Relaxed surfaces of Na2Sr3NdSi5Zn4Cu (R3m)

Miller indices refer to the conventional cell with roughly a = 4.2 Å, c = 67.8 Å. A slab's termination, or an adsorbate's site, needn't be the most stable one. Unless it was free, the lattice is the bulk crystal's, which may come from another functional.

A (01-18) slab (4 Cu, 8 Na, 4 Nd, 20 Si, 12 Sr and 16 Zn atoms), relaxed in r2SCAN+rVV10 with the first 24 atoms held:
64
Lattice="4.2451 0 0 0 24.7709 0 0 0 28.7917" pbc="T T F"
Si 2.123 3.306 12.497
Sr 0 0.761 12.734
Si 0 13.047 12.692
Na 0 19.208 12.678
Sr 2.123 10.471 12.916
Si 2.123 22.99 12.974
Si 2.123 17.18 13.138
Si 0 7.928 13.154
Zn 0 22.483 14.089
Zn 2.123 7.441 14.279
Cu 0 16.731 14.279
Sr 0 4.886 14.512
Na 2.123 20.441 14.544
Zn 2.123 2.332 14.746
Nd 2.123 14.514 14.659
Zn 0 12.17 14.983
Si 0 1.851 15.873
Si 2.123 11.592 16.068
Na 2.123 17.753 16.054
Sr 2.123 24.076 16.111
Sr 0 9.016 16.292
Si 0 21.535 16.35
Si 2.123 6.473 16.531
Si 0 15.725 16.515
Na 2.123 23.844 7.604
Sr 0 7.862 7.905
Nd 2.123 17.239 8.085
Zn 2.123 5.39 8.197
Zn 0 15.142 8.325
Si 0 4.765 9.082
Na 2.123 20.626 9.156
Sr 2.123 2.244 9.312
Si 2.123 14.489 9.35
Sr 0 11.941 9.48
Si 0 24.482 9.53
Si 2.123 9.427 9.72
Si 0 18.509 9.729
Zn 2.123 23.918 10.66
Zn 0 8.934 10.914
Cu 2.123 18.16 10.916
Sr 2.123 6.39 11.175
Na 0 21.932 11.153
Zn 0 3.772 11.363
Nd 0 15.921 11.363
Zn 2.123 13.577 11.615
Cu 2.123 15.325 17.54
Zn 2.123 21.009 17.506
Zn 0 6.051 17.699
Nd 0 13.042 17.816
Sr 2.123 3.318 17.959
Na 0 18.712 17.956
Zn 0 0.805 18.138
Zn 2.123 10.867 18.411
Si 2.123 0.226 19.117
Si 0 10.249 19.509
Sr 0 22.748 19.626
Sr 2.123 7.857 19.82
Si 2.123 20.012 19.789
Si 0 5.236 19.981
Si 2.123 12.988 20.028
Na 0 15.574 20.009
Cu 0 12.311 20.643
Zn 0 19.653 20.595
Zn 2.123 4.803 20.767

A (11-20) slab (5 Cu, 10 Na, 5 Nd, 25 Si, 15 Sr and 20 Zn atoms), relaxed in r2SCAN+rVV10 with the first 16 atoms held:
80
Lattice="7.3527 0 0 2.4509 22.7484 0 0 0 24.0102" pbc="T T F"
Na 7.353 0.038 12.005
Zn 4.902 1.734 12.005
Si 2.451 1.758 12.005
Sr 7.353 3.997 12.005
Zn 2.451 6.236 12.005
Si 4.902 6.241 12.005
Sr 7.353 8.489 12.005
Si 2.451 10.745 12.005
Zn 4.902 10.743 12.005
Sr 7.353 12.986 12.005
Si 4.902 15.263 12.005
Zn 2.451 15.365 12.005
Nd 7.353 17.389 12.005
Si 2.451 19.235 12.005
Cu 4.902 19.275 12.005
Na 7.353 20.915 12.005
Na 3.779 21.589 6.134
Zn 3.848 17.276 7.069
Na 7.233 20.969 7.494
Si 2.223 1.272 7.649
Si 5.121 6.132 7.647
Si 2.242 10.768 7.65
Si 2.421 19.172 7.6
Sr 7.329 3.783 7.691
Sr 7.34 8.484 7.694
Sr 7.371 13.086 7.718
Si 5.132 15.376 7.676
Nd 7.388 17.352 7.906
Zn 2.829 6.196 8.021
Zn 4.529 10.79 8.039
Zn 4.489 1.379 8.164
Cu 4.659 19.467 8.19
Na 2.727 21.692 9.114
Sr 3.586 13.208 9.719
Si 1.181 6.185 9.817
Si 6.167 10.79 9.827
Si 6.146 1.64 9.859
Zn 1.27 1.662 9.859
Sr 3.697 3.901 9.874
Zn 6.061 6.194 9.851
Sr 3.677 8.496 9.903
Zn 1.299 10.776 9.857
Si 8.526 15.343 9.878
Zn 6.099 15.403 9.914
Si 6.21 19.245 9.88
Cu 8.636 19.271 9.888
Nd 3.637 17.342 10.01
Na 5.715 22.295 10.036
Nd 3.637 17.342 14
Na 5.715 22.295 13.974
Sr 3.697 3.901 14.136
Sr 3.677 8.496 14.107
Si 8.526 15.343 14.132
Zn 6.099 15.403 14.096
Si 6.21 19.245 14.131
Cu 8.636 19.271 14.122
Si 6.146 1.64 14.151
Zn 1.27 1.662 14.151
Si 1.181 6.185 14.193
Zn 6.061 6.194 14.159
Zn 1.299 10.776 14.153
Si 6.167 10.79 14.183
Sr 3.586 13.208 14.291
Na 2.727 21.692 14.896
Zn 4.489 1.379 15.846
Cu 4.659 19.467 15.82
Zn 2.829 6.196 15.989
Zn 4.529 10.79 15.971
Nd 7.388 17.352 16.104
Sr 7.329 3.783 16.32
Sr 7.34 8.484 16.316
Sr 7.371 13.086 16.293
Si 5.132 15.376 16.334
Si 2.223 1.272 16.362
Si 5.121 6.132 16.363
Si 2.242 10.768 16.36
Si 2.421 19.172 16.41
Na 7.233 20.969 16.516
Zn 3.848 17.276 16.941
Na 3.779 21.589 17.876

A (1 0 -1 19) slab (5 Cu, 10 Na, 5 Nd, 25 Si, 15 Sr and 20 Zn atoms), relaxed in r2SCAN+rVV10 with the first 30 atoms held:
80
Lattice="4.2451 0 0 -2.1225 32.5516 0 0 0 28.8948" pbc="T T F"
Zn 2.123 4.998 12.122
Si 2.123 25.134 12.554
Sr 2.123 28.452 12.665
Si 2.123 31.773 12.773
Si 2.123 17.945 12.898
Na 0 23.056 12.927
Zn 0 12.61 13.098
Nd 0 15.778 13.362
Na 2.123 20.872 13.409
Zn 0 25.994 13.427
Cu 0 18.849 13.726
Si 2.123 6.752 13.833
Sr 2.123 10.071 13.943
Si 2.123 13.416 14.027
Zn 0 0.971 14.489
Sr 0 4.299 14.59
Zn 0 7.627 14.691
Si 0 27.764 15.123
Sr 0 31.082 15.234
Si 2.123 1.851 15.342
Si 0 20.574 15.468
Na 2.123 25.686 15.497
Zn 2.123 15.24 15.667
Nd 2.123 18.408 15.931
Na 0 23.502 15.978
Zn 2.123 28.624 15.997
Cu 2.123 21.479 16.296
Si 0 9.382 16.402
Sr 0 12.701 16.512
Si 0 16.045 16.596
Si 2.123 12.605 8.042
Zn 0 7.355 8.242
Nd 0 10.607 8.244
Na 2.123 15.633 8.198
Na 2.123 21.411 8.465
Cu 0 13.591 8.685
Sr 2.123 4.749 8.823
Si 2.123 8.246 8.773
Si 2.123 1.431 8.874
Sr 2.123 31.669 9.244
Zn 0 2.346 9.542
Zn 2.123 28.313 9.549
Si 0 29.117 10.098
Si 0 22.236 10.185
Sr 0 25.62 10.169
Zn 2.123 10.141 10.446
Si 0 15.398 10.351
Na 0 18.869 10.786
Nd 2.123 13.268 10.879
Zn 2.123 23.197 10.879
Cu 2.123 16.346 11.132
Si 0 4.188 11.245
Sr 0 7.503 11.37
Si 0 10.786 11.486
Zn 0 30.949 11.846
Sr 2.123 1.682 12.013
Zn 2.123 3.546 17.079
Sr 2.123 6.907 17.162
Zn 2.123 10.187 17.326
Si 2.123 30.346 17.748
Sr 0 1.122 17.776
Si 0 4.392 17.947
Si 2.123 23.192 18.018
Na 0 27.995 18.136
Zn 0 17.813 18.28
Nd 0 20.862 18.55
Cu 0 23.863 18.614
Zn 0 31.174 18.598
Sr 2.123 15.406 19.028
Si 2.123 18.758 18.989
Si 2.123 12.001 19.069
Zn 0 6.247 19.636
Zn 0 12.797 19.629
Sr 0 9.462 19.94
Si 2.123 0.473 20.333
Sr 2.123 3.885 20.325
Si 2.123 7.166 20.311
Na 2.123 24.501 20.534
Na 2.123 30.782 20.742
Zn 0 1.179 20.96

A (11-23) slab (5 Cu, 10 Na, 5 Nd, 25 Si, 15 Sr and 20 Zn atoms), relaxed in r2SCAN+rVV10 with the first 30 atoms held:
80
Lattice="7.3527 0 0 -1.2254 22.8472 0 0 0 25.913" pbc="T T F"
Sr 3.676 12.733 11.076
Si 1.225 15 11.288
Zn 6.127 15.101 11.297
Nd 3.676 17.117 11.485
Cu 1.225 18.994 11.66
Si 6.127 18.955 11.657
Na 3.676 20.628 11.813
Na 6.127 22.491 11.987
Zn 4.902 1.332 12.144
Si 2.451 1.356 12.146
Sr 0 3.585 12.354
Zn 2.451 5.814 12.562
Si 4.902 5.819 12.563
Sr 0 8.058 12.772
Si 2.451 10.304 12.981
Zn 4.902 10.302 12.981
Sr 0 12.535 13.19
Si 4.902 14.802 13.401
Zn 2.451 14.904 13.411
Nd 0 16.92 13.599
Si 2.451 18.758 13.77
Cu 4.902 18.797 13.774
Na 0 20.431 13.926
Na 2.451 22.293 14.1
Zn 1.225 1.135 14.258
Si 6.127 1.158 14.26
Sr 3.676 3.388 14.468
Si 1.225 5.622 14.676
Zn 6.127 5.617 14.676
Sr 3.676 7.861 14.885
Na 1.998 21.128 7.13
Si 2.119 1.034 7.804
Sr -0.016 3.746 8.062
Si 5.127 6.086 8.202
Na 5.762 22.12 8.323
Sr -0.002 8.421 8.465
Zn 4.294 1.007 8.626
Zn 2.836 6.147 8.58
Si 2.273 10.66 8.645
Zn 3.848 17.124 8.567
Sr 0.111 13.011 8.931
Zn 4.566 10.666 8.992
Si 5.21 15.269 9.068
Si 2.523 19.044 9.278
Nd 0.058 17.312 9.508
Cu 4.806 19.221 9.754
Zn 1.26 1.387 10.008
Si 6.124 1.545 10.08
Sr 3.687 3.696 10.212
Na 1.285 21.627 10.157
Si 1.188 5.959 10.374
Zn 6.063 5.957 10.411
Sr 3.689 8.243 10.683
Zn 1.301 10.493 10.839
Si 6.189 10.512 10.802
Zn 1.294 10.125 15.121
Si 6.172 10.11 15.131
Sr 3.591 12.49 15.431
Zn 6.115 14.592 15.488
Nd 3.784 16.727 15.49
Si 1.197 14.65 15.586
Cu 1.257 18.447 15.865
Si 6.196 18.7 15.921
Zn 4.599 0.918 16.154
Na 3.359 20.312 16.233
Na 6.025 22.02 16.279
Si 2.31 0.7 16.483
Zn 2.831 5.451 16.541
Sr 0.023 3.12 16.642
Si 5.133 5.373 16.863
Zn 4.539 9.979 16.929
Sr -0.004 7.674 17.066
Si 2.25 9.91 17.313
Sr 0.004 12.217 17.482
Si 5.022 14.431 17.599
Zn 2.711 15.189 17.673
Nd -0.151 16.51 17.704
Cu 4.669 18.36 17.667
Si 2.435 17.769 17.99
Na 0.618 20.191 18.206

A (11-26) slab (5 Cu, 10 Na, 5 Nd, 25 Si, 15 Sr and 20 Zn atoms), relaxed in r2SCAN+rVV10 with the first 31 atoms held:
80
Lattice="7.3527 0 0 2.4509 23.1411 0 0 0 25.8302" pbc="T T F"
Si 1.225 5.746 10.984
Zn 6.127 5.741 10.983
Si 2.451 18.909 11.282
Cu 4.902 18.948 11.289
Sr 3.676 7.956 11.397
Na 7.353 20.561 11.59
Zn 1.225 10.171 11.81
Si 6.127 10.174 11.811
Na 2.451 22.4 11.933
Si 2.451 0.949 12.248
Zn 4.902 0.926 12.244
Sr 3.676 12.376 12.222
Si 8.578 14.614 12.639
Sr 7.353 3.15 12.659
Zn 6.127 14.714 12.658
Nd 3.676 16.705 13.029
Zn 2.451 5.351 13.07
Si 4.902 5.356 13.071
Si 6.127 18.519 13.368
Cu 8.578 18.558 13.375
Sr 7.353 7.566 13.483
Na 3.676 20.171 13.676
Si 2.451 9.784 13.897
Zn 4.902 9.782 13.897
Na 6.127 22.01 14.02
Zn 1.225 0.536 14.331
Si 6.127 0.56 14.335
Sr 7.353 11.987 14.308
Sr 3.676 2.761 14.746
Si 4.902 14.225 14.726
Zn 2.451 14.325 14.745
Na 5.74 21.227 7.056
Si 2.139 0.861 7.88
Sr 3.432 13.23 8.132
Na 9.428 22.366 8.213
Sr 7.364 3.707 8.444
Si 8.658 15.434 8.469
Zn 6.359 16.189 8.578
Zn 4.28 0.816 8.774
Si 5.145 6.028 8.792
Nd 3.51 17.509 8.939
Si 6.106 18.852 8.964
Zn 2.843 6.031 9.16
Sr 7.341 8.366 9.241
Cu 8.344 19.238 9.444
Si 2.319 10.634 9.637
Zn 4.661 10.563 9.909
Sr 7.318 12.879 10.036
Na 4.83 21.522 9.999
Zn 1.294 1.119 10.105
Si 6.139 1.315 10.205
Si 4.865 15.05 10.456
Sr 3.726 3.451 10.553
Zn 2.4 15.048 10.576
Nd 7.371 17.049 11.12
Nd 7.449 16.352 14.898
Si 1.181 4.925 15.205
Zn 6.077 4.928 15.181
Cu 4.923 18.037 15.439
Sr 3.692 7.167 15.486
Si 2.51 18.281 15.515
Si 6.189 9.385 15.941
Na 7.029 19.854 15.963
Zn 1.293 9.37 16.051
Na 2.337 21.535 16.149
Zn 4.599 0.149 16.2
Sr 3.562 11.718 16.525
Si 4.761 23.007 16.5
Si 8.653 13.939 16.776
Sr 7.384 2.289 16.897
Zn 6.338 14.605 16.88
Zn 2.822 4.678 17.016
Nd 3.511 15.945 17.099
Cu 8.333 17.769 17.217
Si 5.12 4.462 17.327
Si 6.101 17.142 17.482
Sr 7.286 6.831 17.743
Zn 4.599 9.048 17.687
Na 4.308 19.591 17.914
Si 2.354 8.771 18.112

A (11-29) slab (6 Cu, 12 Na, 6 Nd, 30 Si, 18 Sr and 24 Zn atoms), relaxed in r2SCAN+rVV10 with the first 36 atoms held:
96
Lattice="7.3527 0 0 -1.2254 23.6227 0 0 0 27.6529" pbc="T T F"
Sr 3.676 8.5 11.623
Na 0 16.708 11.717
Zn 2.451 1.428 11.848
Si 4.902 1.433 11.849
Si 1.225 10.693 12.237
Na 2.451 18.51 12.221
Zn 6.127 10.791 12.265
Sr 0 3.598 12.455
Zn 0 20.143 12.678
Si 4.902 20.166 12.685
Nd 3.676 12.741 12.81
Si 2.451 5.77 13.063
Zn 4.902 5.768 13.063
Si 6.127 14.518 13.308
Cu 1.225 14.556 13.319
Sr 2.451 22.322 13.288
Sr 0 7.928 13.667
Na 3.676 16.136 13.761
Si 1.225 0.861 13.893
Zn 6.127 0.856 13.892
Si 4.902 10.121 14.281
Zn 2.451 10.219 14.309
Na 6.127 17.938 14.265
Sr 3.676 3.026 14.499
Si 1.225 19.594 14.729
Zn 3.676 19.571 14.722
Nd 0 12.169 14.854
Zn 1.225 5.196 15.107
Si 6.127 5.198 15.107
Sr 6.127 21.75 15.332
Si 2.451 13.946 15.352
Cu 4.902 13.984 15.363
Sr 3.676 7.356 15.711
Na 0 15.564 15.805
Zn 2.451 0.284 15.936
Si 4.902 0.288 15.937
Na 5.76 17.7 7.263
Si 5.026 2.544 7.736
Zn 2.772 2.347 8.155
Si 1.294 12.134 8.247
Sr 0.027 4.641 8.288
Si 4.593 20.324 8.38
Zn 6.332 12.597 8.474
Na 2.028 18.735 8.576
Nd 3.558 13.875 8.823
Si 2.237 6.936 8.914
Sr 2.653 23.137 8.924
Si 6.157 15.207 8.978
Zn 4.543 6.826 9.202
Sr 0.003 9.246 9.332
Zn -0.619 20.276 9.266
Cu 1.052 15.528 9.441
Zn 6.083 1.943 9.756
Si 1.179 1.975 9.849
Zn 2.464 11.287 10.179
Si 4.892 11.402 10.216
Na 4.741 17.694 10.225
Sr 3.662 4.166 10.444
Zn 3.701 20.474 10.584
Si 1.221 20.768 10.683
Zn 1.239 6.364 10.999
Si 6.156 6.387 10.957
Nd 0.113 13.252 11.001
Sr 6.125 22.882 11.149
Cu 4.965 15.018 11.247
Si 2.55 15.252 11.262
Na 2.467 17.285 16.174
Zn 6.116 9.55 16.283
Si 1.207 9.559 16.359
Sr 0.004 2.439 16.545
Nd 3.749 11.61 16.701
Zn 0.099 18.9 16.764
Si 4.975 19.03 16.86
Si 2.49 4.635 17.23
Zn 4.964 4.66 17.161
Cu 1.241 13.225 17.365
Sr 2.456 21.202 17.378
Si 6.178 13.447 17.473
Sr -0.022 6.907 17.757
Zn 5.116 23.332 17.819
Si 0.112 23.246 18.046
Na 3.324 15.018 18.085
Si 4.938 8.91 18.298
Zn 2.603 9.601 18.538
Na 6.08 16.665 18.47
Zn 3.44 18.42 18.571
Sr 3.698 1.857 18.658
Nd -0.164 10.959 18.82
Si 1.173 18.152 18.886
Zn 0.906 4.195 18.968
Cu 4.655 12.814 19.135
Si 5.971 4.089 19.29
Si 2.433 12.125 19.345
Sr -0.952 20.509 19.332
Sr 3.838 6.334 19.697
Na 0.544 14.351 20.022

A (1 0 -1 22) slab (5 Cu, 10 Na, 5 Nd, 25 Si, 15 Sr and 20 Zn atoms), relaxed in r2SCAN+rVV10 with the first 36 atoms held:
80
Lattice="4.2451 0 0 0 35.2749 0 0 0 29.6863" pbc="T T F"
Zn 2.123 20.156 12.443
Si 0 12.089 12.502
Zn 0 34.395 12.67
Na 0 15.046 12.798
Sr 0 31.068 12.812
Zn 0 27.742 12.953
Zn 2.123 6.783 13.089
Nd 2.123 9.962 13.122
Cu 2.123 13.051 13.262
Si 2.123 28.682 13.74
Sr 2.123 25.362 13.874
Si 0 7.654 13.957
Si 2.123 22.044 14.005
Sr 0 4.313 14.117
Si 0 0.995 14.249
Na 0 19.999 14.529
Zn 0 22.966 14.814
Si 2.123 14.899 14.872
Zn 2.123 1.93 15.041
Na 2.123 17.856 15.169
Sr 2.123 33.878 15.183
Zn 2.123 30.552 15.324
Zn 0 9.593 15.46
Nd 0 12.772 15.493
Cu 0 15.861 15.632
Si 0 31.492 16.111
Sr 0 28.171 16.245
Si 2.123 10.464 16.328
Si 0 24.854 16.376
Sr 2.123 7.123 16.488
Si 2.123 3.804 16.62
Na 2.123 22.809 16.9
Si 0 17.709 17.243
Zn 2.123 25.775 17.185
Zn 0 4.74 17.412
Sr 0 1.413 17.553
Na 0 9.344 7.991
Si 0 6.334 8.06
Nd 2.123 4.366 8.389
Zn 2.123 1.14 8.64
Cu 2.123 7.365 8.633
Si 0 2.077 9.104
Sr 0 33.893 9.396
Si 0 30.613 9.693
Si 2.123 9.289 10.154
Sr 2.123 28.342 10.246
Zn 2.123 31.566 10.3
Na 2.123 12.333 10.379
Na 2.123 17.766 10.507
Zn 0 4.099 10.617
Nd 0 7.214 10.837
Zn 2.123 25.044 10.778
Cu 0 10.287 10.881
Si 0 25.877 11.269
Si 2.123 4.825 11.622
Sr 0 22.459 11.574
Sr 2.123 1.55 11.742
Si 0 19.168 11.781
Si 2.123 33.515 11.868
Zn 0 33.331 17.71
Cu 2.123 18.406 17.763
Zn 2.123 12.36 17.871
Nd 2.123 15.413 17.911
Si 0 13.344 18.52
Si 2.123 34.246 18.511
Sr 2.123 30.987 18.582
Sr 0 10.021 18.803
Si 2.123 27.676 18.798
Si 0 6.627 19.074
Na 0 25.562 19.303
Na 0 19.592 19.383
Zn 2.123 7.474 19.573
Zn 0 28.588 19.591
Zn 2.123 0.945 20.062
Sr 2.123 4.17 20.115
Si 0 1.908 20.673
Sr 0 33.927 20.932
Si 0 30.537 21.186
Zn 2.123 31.322 21.737
Na 2.123 28.382 21.753

A (11-23) slab (5 Cu, 10 Na, 5 Nd, 25 Si, 15 Sr and 20 Zn atoms), relaxed in r2SCAN+rVV10 with the first 31 atoms held:
80
Lattice="7.3527 0 0 -1.2254 22.8472 0 0 0 25.9293" pbc="T T F"
Si 4.902 14.802 11.13
Zn 2.451 14.904 11.14
Nd 0 16.92 11.328
Si 2.451 18.758 11.499
Cu 4.902 18.797 11.503
Na 0 20.431 11.655
Na 2.451 22.293 11.829
Zn 1.225 1.135 11.987
Si 6.127 1.158 11.989
Sr 3.676 3.388 12.197
Si 1.225 5.622 12.405
Zn 6.127 5.617 12.405
Sr 3.676 7.861 12.614
Zn 1.225 10.105 12.824
Si 6.127 10.107 12.824
Sr 3.676 12.338 13.032
Si 1.225 14.605 13.244
Zn 6.127 14.707 13.253
Nd 3.676 16.723 13.441
Cu 1.225 18.6 13.616
Si 6.127 18.56 13.613
Na 3.676 20.233 13.769
Na 6.127 22.096 13.943
Zn 4.902 0.937 14.1
Si 2.451 0.961 14.102
Sr 0 3.191 14.31
Zn 2.451 5.42 14.518
Si 4.902 5.425 14.519
Sr 0 7.664 14.728
Si 2.451 9.91 14.937
Zn 4.902 9.908 14.937
Si 5.876 1.413 7.64
Na 2.239 22.463 7.655
Sr 3.631 3.678 7.912
Si 1.427 6.012 8.095
Zn 0.708 1.126 8.328
Sr 3.67 8.288 8.322
Zn 6.481 6 8.44
Zn 0.103 16.905 8.421
Si 5.943 10.522 8.491
Sr 3.752 12.822 8.754
Zn 0.876 10.51 8.87
Si 1.534 15.082 8.902
Na 5.262 21.531 9.088
Si 6.153 18.783 9.223
Nd 3.722 17.122 9.342
Cu 1.093 18.993 9.626
Zn 4.968 1.273 9.841
Si 2.475 1.348 9.923
Sr -0.007 3.554 10.069
Si 4.855 5.813 10.25
Zn 2.39 5.814 10.268
Sr 0.005 8.084 10.533
Zn 4.984 10.343 10.689
Si 2.502 10.363 10.663
Sr -0.047 12.754 10.77
Sr -0.103 12.281 15.235
Zn 2.43 14.373 15.323
Nd 0.106 16.529 15.339
Si 4.868 14.443 15.425
Cu 4.941 18.24 15.717
Si 2.528 18.506 15.785
Zn 0.995 0.723 16.005
Na -0.279 20.094 16.097
Na 2.426 21.863 16.187
Si 6.05 0.666 16.391
Sr 3.701 2.966 16.402
Zn 6.414 5.246 16.413
Si 1.387 5.14 16.723
Zn 0.841 9.79 16.766
Sr 3.65 7.478 16.91
Si 5.901 9.684 17.126
Sr 3.67 12.001 17.311
Si 1.339 14.199 17.434
Zn 6.387 14.958 17.511
Nd 3.529 16.273 17.54
Cu 1.003 18.127 17.531
Si 6.12 17.528 17.856
Na 0.03 2.818 18.109
Na 4.238 19.82 18.134

A (11-26) slab (5 Cu, 10 Na, 5 Nd, 25 Si, 15 Sr and 20 Zn atoms), relaxed in r2SCAN+rVV10 with the first 29 atoms held:
80
Lattice="7.3527 0 0 2.4509 23.1411 0 0 0 25.7322" pbc="T T F"
Zn 2.451 4.573 11.106
Si 4.902 4.577 11.107
Nd 3.676 15.926 11.066
Si 6.127 17.741 11.404
Cu 8.578 17.78 11.412
Sr 7.353 6.788 11.52
Na 3.676 19.392 11.713
Si 2.451 9.005 11.933
Zn 4.902 9.003 11.933
Na 6.127 21.232 12.056
Sr 7.353 11.208 12.345
Zn 3.676 22.898 12.367
Si 8.578 22.922 12.371
Sr 3.676 1.982 12.782
Si 4.902 13.446 12.762
Zn 2.451 13.546 12.781
Si 1.225 4.188 13.194
Zn 6.127 4.183 13.193
Nd 7.353 15.537 13.152
Si 2.451 17.351 13.491
Cu 4.902 17.39 13.498
Sr 3.676 6.398 13.606
Na 7.353 19.003 13.799
Zn 1.225 8.614 14.02
Si 6.127 8.616 14.02
Na 2.451 20.842 14.142
Sr 3.676 10.819 14.431
Si 4.902 22.533 14.458
Zn 7.353 22.509 14.453
Na 9.35 20.329 7.092
Si 2.357 9.988 7.729
Si 8.244 22.996 8.024
Sr 7.361 12.019 8.14
Zn 4.608 9.791 8.169
Zn 3.851 16.255 8.164
Na 5.759 21.174 8.39
Sr 3.678 2.526 8.534
Si 5.215 14.375 8.499
Zn 3.066 22.892 8.844
Si 1.435 4.743 8.928
Nd 7.412 16.344 9.1
Si 2.528 18.083 9.06
Zn 6.502 4.844 9.296
Sr 3.522 7.118 9.25
Cu 4.812 18.206 9.542
Zn 1.305 9.467 9.802
Si 6.185 9.449 9.902
Sr 3.599 11.908 10.129
Zn 4.938 0.005 10.247
Na 8.631 20.539 10.159
Si 2.452 0.153 10.337
Sr 7.38 2.276 10.68
Zn 6.111 13.991 10.722
Si 8.533 13.975 10.707
Sr 7.331 1.571 14.846
Zn 6.121 13.011 14.804
Si 8.565 13.032 14.903
Nd 3.789 15.157 15.018
Zn 2.348 3.802 15.302
Si 4.833 3.812 15.357
Cu 8.612 16.831 15.55
Si 6.199 17.08 15.639
Sr 7.376 6.096 15.692
Zn 4.691 8.263 15.935
Na 3.358 18.657 16.098
Si 2.355 8.169 16.179
Na 6.042 20.37 16.304
Zn 3.375 22.12 16.323
Sr 7.377 10.456 16.578
Si 8.435 21.914 16.634
Si 5.019 12.62 16.872
Sr 3.662 1.134 17.016
Zn 2.714 13.367 17.007
Zn 6.44 3.498 17.118
Nd 7.204 14.699 17.179
Cu 4.666 16.567 17.339
Si 1.364 3.373 17.483
Si 2.435 15.921 17.603
Sr 3.457 5.646 17.732
Na 7.935 18.27 18.062

A (10-17) slab (4 Cu, 8 Na, 4 Nd, 20 Si, 12 Sr and 16 Zn atoms), relaxed in r2SCAN+rVV10 with the first 23 atoms held:
64
Lattice="4.2451 0 0 -2.1225 24.312 0 0 0 29.0607" pbc="T T F"
Si 2.123 0.218 12.126
Si 0 9.957 12.382
Sr 0 2.755 12.479
Si 2.123 19.903 12.561
Si 2.123 5.298 12.83
Nd 2.123 12.379 12.779
Si 0 14.539 13.274
Zn 0 20.313 13.716
Zn 0 5.728 13.977
Sr 2.123 22.863 14.064
Sr 2.123 8.259 14.332
Zn 2.123 1.079 14.421
Cu 2.123 15.008 14.407
Zn 0 10.917 14.64
Na 0 16.976 14.975
Na 2.123 19.159 15.461
Si 0 1.516 15.566
Si 2.123 11.254 15.822
Sr 2.123 4.052 15.919
Si 0 21.2 16.001
Nd 0 13.677 16.219
Si 0 6.595 16.27
Si 2.123 15.836 16.714
Na 2.123 20.227 7.693
Zn 0 8.423 8.08
Na 0 15.388 8.568
Si 2.123 23.175 8.777
Sr 2.123 1.369 8.865
Si 2.123 8.838 8.882
Si 0 18.36 9.241
Nd 0 11.249 9.445
Si 0 3.778 9.503
Si 2.123 13.232 9.92
Zn 2.123 18.831 10.289
Zn 2.123 4.301 10.477
Sr 0 21.5 10.547
Sr 0 6.811 10.809
Cu 0 13.764 10.995
Zn 2.123 24.071 10.973
Zn 2.123 9.609 11.198
Na 2.123 15.803 11.324
Na 0 17.835 12.125
Zn 2.123 21.558 17.206
Zn 2.123 6.971 17.439
Sr 0 24.184 17.438
Sr 0 9.569 17.72
Zn 0 2.412 17.827
Cu 0 16.331 17.851
Zn 2.123 12.169 18.059
Na 2.123 18.554 18.36
Si 2.123 2.829 18.981
Si 0 12.566 19.29
Sr 0 5.309 19.523
Nd 2.123 14.933 19.568
Si 2.123 22.354 19.555
Si 2.123 7.833 19.752
Si 0 17.092 20.15
Zn 0 22.931 20.302
Zn 0 8.439 20.649
Na 0 20.024 20.661
Sr 0 1.127 20.878
Cu 2.123 17.529 20.902
Sr 2.123 10.872 21.027
Zn 2.123 3.407 21.522
